Relaxed structures: Ba2TiMnSe6

Films of Ba2TiMnSe6 with (10-10) faces were cut to different thicknesses. Each has the bulk's composition, and bare surfaces. The in-plane lattice was held at the bulk's, and all atoms relaxed.

The (10-10) surface of Ba2TiMnSe6 (P-3m1), 6.0 Å film, spin-polarized, not the ground state, relaxed in PBEsol:
10
Lattice="6.9092 0 0 0 5.8442 0 0 0 17.0391" pbc="T T F"
Se 3.455 4.442 6.528
Ba 0 4.409 6.953
Se 1.731 1.396 7.397
Se 5.179 1.396 7.397
Mn 3.455 0 8.52
Ti 3.455 2.922 8.52
Se 1.731 4.448 9.642
Se 5.179 4.448 9.642
Ba 0 1.435 10.086
Se 3.455 1.402 10.511

The (10-10) surface of Ba2TiMnSe6 (P-3m1), 12.0 Å film, spin-polarized, not the ground state, relaxed in PBEsol:
20
Lattice="6.9092 0 0 0 5.8442 0 0 0 23.0225" pbc="T T F"
Se 3.455 4.199 6.464
Ba 0 4.18 6.971
Se 1.689 1.147 7.411
Se 5.22 1.147 7.411
Ti 3.455 2.628 8.396
Mn 3.455 5.593 8.462
Se 1.764 4.2 9.598
Se 5.145 4.2 9.598
Ba 0 1.295 10.433
Se 3.455 1.165 10.451
Ba 3.455 4.549 12.59
Se 0 4.679 12.572
Se 1.691 1.644 13.424
Se 5.219 1.644 13.424
Mn 0 0.251 14.561
Ti 0 3.217 14.627
Se 1.766 4.697 15.612
Se 5.143 4.697 15.612
Ba 3.455 1.664 16.051
Se 0 1.645 16.558

The (10-10) surface of Ba2TiMnSe6 (P-3m1), 18.0 Å film, spin-polarized, not the ground state, relaxed in PBEsol:
30
Lattice="6.9092 0 0 0 5.8442 0 0 0 29.0059" pbc="T T F"
Se 3.455 4.378 6.468
Ba 0 4.351 6.954
Se 1.686 1.338 7.415
Se 5.223 1.338 7.415
Ti 3.455 2.812 8.429
Mn 3.455 5.787 8.441
Se 1.76 4.393 9.574
Se 5.149 4.393 9.574
Se 3.455 1.335 10.474
Ba 0 1.359 10.498
Se 0 4.447 12.49
Ba 3.455 4.44 12.531
Se 1.746 1.396 13.476
Se 5.163 1.396 13.476
Mn 0 0 14.503
Ti 0 2.922 14.503
Se 1.746 4.448 15.53
Se 5.163 4.448 15.53
Se 0 1.397 16.516
Ba 3.455 1.405 16.475
Ba 0 4.485 18.508
Se 3.455 4.509 18.532
Se 1.76 1.451 19.432
Se 5.149 1.451 19.432
Mn 3.455 0.057 20.565
Ti 3.455 3.033 20.577
Se 1.686 4.507 21.591
Se 5.223 4.507 21.591
Ba 0 1.493 22.052
Se 3.455 1.467 22.538
